Relaxed surfaces of ZrHf2Ge3 (Pnma)

Miller indices refer to the conventional cell with roughly a = 7.0 Å, b = 11.6 Å, c = 5.4 Å. A slab's termination, or an adsorbate's site, needn't be the most stable one. Unless it was free, the lattice is the bulk crystal's, which may come from another functional.

A (230) slab (48 Ge, 32 Hf and 16 Zr atoms), relaxed in r2SCAN:
96
Lattice="5.3567 0 0 0 31.5225 0 0 0 23.6494" pbc="T T F"
Ge 4.521 0.391 7.369
Ge 3.515 5.633 7.363
Ge 4.505 10.925 7.369
Ge 3.514 16.153 7.369
Ge 4.52 21.395 7.363
Ge 3.53 26.686 7.369
Zr 3.374 8.319 7.805
Zr 4.662 24.08 7.805
Hf 4.632 3.065 7.858
Ge 1.877 3.716 7.929
Hf 4.65 13.577 7.857
Ge 1.893 14.204 7.943
Hf 3.403 18.826 7.858
Ge 0.801 19.477 7.929
Hf 3.385 29.338 7.857
Ge 0.785 29.965 7.943
Ge 0.774 8.979 7.987
Ge 1.904 24.74 7.987
Zr 1.97 0.957 8.261
Hf 0.702 6.21 8.274
Hf 1.964 11.471 8.292
Zr 0.708 16.718 8.261
Hf 1.976 21.971 8.274
Hf 0.714 27.233 8.292
Hf 4.636 0.191 10.203
Ge 3.423 2.699 10.194
Hf 3.394 5.446 10.193
Ge 4.59 7.954 10.179
Zr 4.639 10.702 10.222
Ge 3.428 13.224 10.185
Hf 3.399 15.952 10.203
Ge 4.612 18.461 10.194
Hf 4.641 21.207 10.193
Ge 3.445 23.716 10.179
Zr 3.396 26.463 10.222
Ge 4.607 28.985 10.185
Zr 0.698 3.325 10.722
Hf 1.974 8.574 10.728
Hf 0.698 13.831 10.714
Zr 1.98 19.087 10.722
Hf 0.705 24.335 10.728
Hf 1.981 29.592 10.714
Ge 0.872 6.057 10.942
Ge 1.806 21.819 10.942
Ge 1.801 0.782 10.962
Ge 1.812 11.304 10.976
Ge 0.878 16.544 10.962
Ge 0.866 27.065 10.976
Ge 4.491 5.077 12.673
Ge 3.55 10.323 12.707
Ge 4.479 15.598 12.688
Ge 3.545 20.838 12.673
Ge 4.485 26.084 12.707
Ge 3.556 31.359 12.688
Hf 3.376 2.549 12.935
Hf 4.652 7.806 12.921
Zr 3.376 13.055 12.927
Hf 4.659 18.31 12.935
Hf 3.383 23.567 12.921
Zr 4.659 28.816 12.927
Hf 0.721 0.428 13.446
Zr 1.961 5.678 13.428
Hf 1.958 16.189 13.446
Zr 0.718 21.44 13.428
Ge 0.749 3.156 13.464
Ge 1.911 8.426 13.471
Hf 0.716 10.934 13.456
Ge 0.745 13.681 13.455
Ge 1.929 18.917 13.464
Ge 0.767 24.187 13.471
Hf 1.963 26.695 13.456
Ge 1.934 29.442 13.455
Hf 4.642 4.909 15.357
Hf 3.381 10.17 15.375
Zr 4.648 15.423 15.388
Hf 3.393 20.67 15.357
Hf 4.655 25.932 15.375
Zr 3.387 31.185 15.388
Ge 4.571 2.176 15.706
Ge 3.453 7.401 15.662
Ge 4.555 12.664 15.721
Ge 3.464 17.937 15.706
Ge 4.582 23.163 15.662
Ge 3.48 28.426 15.721
Hf 1.971 2.804 15.792
Zr 0.695 8.061 15.845
Hf 1.954 13.315 15.792
Hf 0.707 18.565 15.792
Zr 1.983 23.822 15.845
Hf 0.724 29.076 15.792
Ge 0.835 0.228 16.28
Ge 1.827 5.456 16.28
Ge 0.837 10.747 16.286
Ge 1.843 15.989 16.28
Ge 0.852 21.217 16.28
Ge 1.842 26.508 16.286

A (001) slab (24 Ge, 16 Hf and 8 Zr atoms), relaxed in r2SCAN:
48
Lattice="7.0125 0 0 0 11.7376 0 0 0 24.2856" pbc="T T F"
Ge 0.248 2.934 7.527
Ge 0.28 6.828 7.548
Ge 0.28 10.778 7.548
Hf 2.076 1.003 7.729
Hf 2.076 4.866 7.729
Zr 2.096 8.803 7.666
Ge 3.951 2.934 8.235
Ge 3.919 6.817 8.269
Ge 3.919 10.789 8.269
Hf 5.811 0.975 8.792
Hf 5.811 4.893 8.792
Zr 5.792 8.803 8.762
Zr 1.29 2.934 10.205
Hf 1.283 6.846 10.192
Hf 1.283 10.761 10.192
Ge 3.181 0.96 10.321
Ge 3.181 4.909 10.321
Ge 3.181 8.803 10.298
Ge 6.688 0.966 11.335
Ge 6.688 4.903 11.335
Ge 6.691 8.803 11.318
Zr 4.755 2.934 11.362
Hf 4.753 6.849 11.363
Hf 4.753 10.758 11.363
Hf 2.26 0.98 12.922
Hf 2.26 4.889 12.922
Zr 2.258 8.803 12.923
Ge 0.322 2.934 12.968
Ge 0.324 6.835 12.951
Ge 0.324 10.772 12.951
Ge 3.832 2.934 13.987
Ge 3.831 6.829 13.964
Ge 3.831 10.777 13.964
Hf 5.729 0.977 14.093
Hf 5.729 4.892 14.093
Zr 5.722 8.803 14.081
Zr 1.22 2.934 15.524
Hf 1.201 6.844 15.493
Hf 1.201 10.762 15.493
Ge 3.094 0.949 16.016
Ge 3.094 4.92 16.016
Ge 3.061 8.803 16.051
Zr 4.916 2.934 16.619
Hf 4.937 6.871 16.556
Hf 4.937 10.735 16.556
Ge 6.732 0.959 16.738
Ge 6.732 4.91 16.738
Ge 6.764 8.803 16.759

A (120) slab (36 Ge, 24 Hf and 12 Zr atoms), relaxed in r2SCAN with the first 30 atoms held:
72
Lattice="5.3567 0 0 0 18.2886 0 0 0 28.808" pbc="T T F"
Hf 3.394 6.487 11.734
Hf 1.963 9.647 11.836
Ge 3.507 3.752 12.001
Ge 0.836 7.186 12.307
Hf 4.641 1.282 12.489
Zr 0.714 4.449 12.584
Ge 4.52 16.852 12.744
Ge 1.842 1.97 13.077
Zr 3.392 14.373 13.236
Hf 1.963 17.54 13.331
Ge 3.515 11.636 13.513
Ge 0.828 15.07 13.819
Hf 4.641 9.175 13.984
Hf 0.716 12.336 14.086
Ge 4.529 6.441 14.251
Ge 1.842 9.875 14.557
Hf 3.394 3.971 14.739
Zr 1.964 7.138 14.834
Ge 3.515 1.253 14.994
Ge 0.836 4.659 15.327
Zr 4.643 17.062 15.487
Hf 0.716 1.94 15.582
Ge 4.52 14.325 15.764
Ge 1.85 17.759 16.07
Hf 3.394 11.864 16.234
Hf 1.963 15.024 16.337
Ge 3.507 9.13 16.501
Ge 0.836 12.564 16.807
Hf 4.641 6.66 16.99
Zr 0.714 9.827 17.084
Ge 3.309 16.556 7.45
Ge 4.49 11.433 8.107
Hf 4.617 14.11 8.224
Ge 1.856 14.673 8.176
Zr 0.57 17.109 8.202
Ge 3.517 6.251 8.873
Zr 3.353 8.95 8.903
Hf 1.933 12.076 8.95
Ge 0.755 9.606 8.994
Ge 4.606 1.086 9.545
Hf 4.671 3.798 9.664
Ge 1.898 4.443 9.705
Hf 0.704 6.939 9.665
Hf 3.385 16.886 10.223
Zr 2.006 1.773 10.387
Ge 3.39 14.146 10.543
Ge 0.845 17.59 10.821
Zr 4.632 11.668 10.975
Hf 0.661 14.842 11.06
Ge 4.569 8.949 11.279
Ge 1.818 12.366 11.607
Ge 4.474 3.958 17.223
Ge 1.903 7.344 17.543
Zr 3.335 1.46 17.762
Hf 1.939 4.645 17.857
Ge 3.519 16.982 18.005
Ge 0.7 2.179 18.267
Hf 4.686 14.535 18.419
Hf 0.696 17.711 18.59
Ge 4.592 11.854 19.065
Hf 3.385 9.361 19.156
Zr 2.002 12.525 19.194
Ge 1.912 15.246 19.293
Zr 4.603 4.24 19.899
Ge 3.435 6.733 19.87
Hf 0.674 7.343 19.869
Ge 0.845 10.026 19.961
Hf 1.904 2.188 20.601
Hf 3.218 17.519 20.578
Ge 4.507 1.626 20.682
Ge 1.813 4.891 20.704
Ge 0.596 17.993 21.362

A (110) slab (24 Ge, 16 Hf and 8 Zr atoms), relaxed in r2SCAN:
48
Lattice="5.3567 0 0 0 13.6729 0 0 0 27.4458" pbc="T T F"
Ge 3.427 4.769 7.51
Hf 0.716 5.199 8.334
Zr 3.368 7.318 8.295
Ge 4.532 9.896 8.388
Ge 0.781 7.903 8.552
Ge 3.506 1.249 9.324
Hf 1.974 10.226 9.392
Hf 4.652 12.369 9.383
Ge 1.9 12.94 9.571
Hf 3.392 3.897 10.084
Zr 0.692 1.637 10.303
Ge 4.59 6.402 10.518
Ge 0.843 4.322 10.836
Hf 1.962 6.865 11.238
Zr 4.638 9.076 11.155
Ge 3.436 11.544 11.586
Ge 1.829 9.502 11.975
Hf 3.401 0.531 12.101
Hf 0.696 12.019 12.272
Ge 4.526 3.012 12.483
Ge 0.874 0.983 12.946
Hf 4.627 5.68 13.122
Zr 1.955 3.548 13.221
Ge 3.54 8.18 13.554
Ge 1.816 6.206 13.891
Zr 3.401 10.838 14.225
Hf 0.73 8.706 14.323
Ge 4.483 13.403 14.5
Ge 0.831 11.375 14.963
Hf 4.66 2.368 15.173
Hf 1.956 0.182 15.345
Ge 3.528 4.885 15.471
Ge 1.921 2.842 15.859
Hf 3.395 7.521 16.208
Zr 0.719 5.31 16.291
Ge 4.514 10.065 16.61
Ge 0.767 7.985 16.928
Zr 4.664 12.75 17.143
Hf 1.964 10.489 17.362
Ge 3.457 1.446 17.875
Hf 0.704 2.017 18.063
Hf 3.383 4.16 18.054
Ge 1.851 13.137 18.121
Ge 4.576 6.484 18.894
Ge 0.825 4.491 19.057
Hf 4.641 9.187 19.112
Zr 1.989 7.068 19.15
Ge 1.93 9.617 19.936
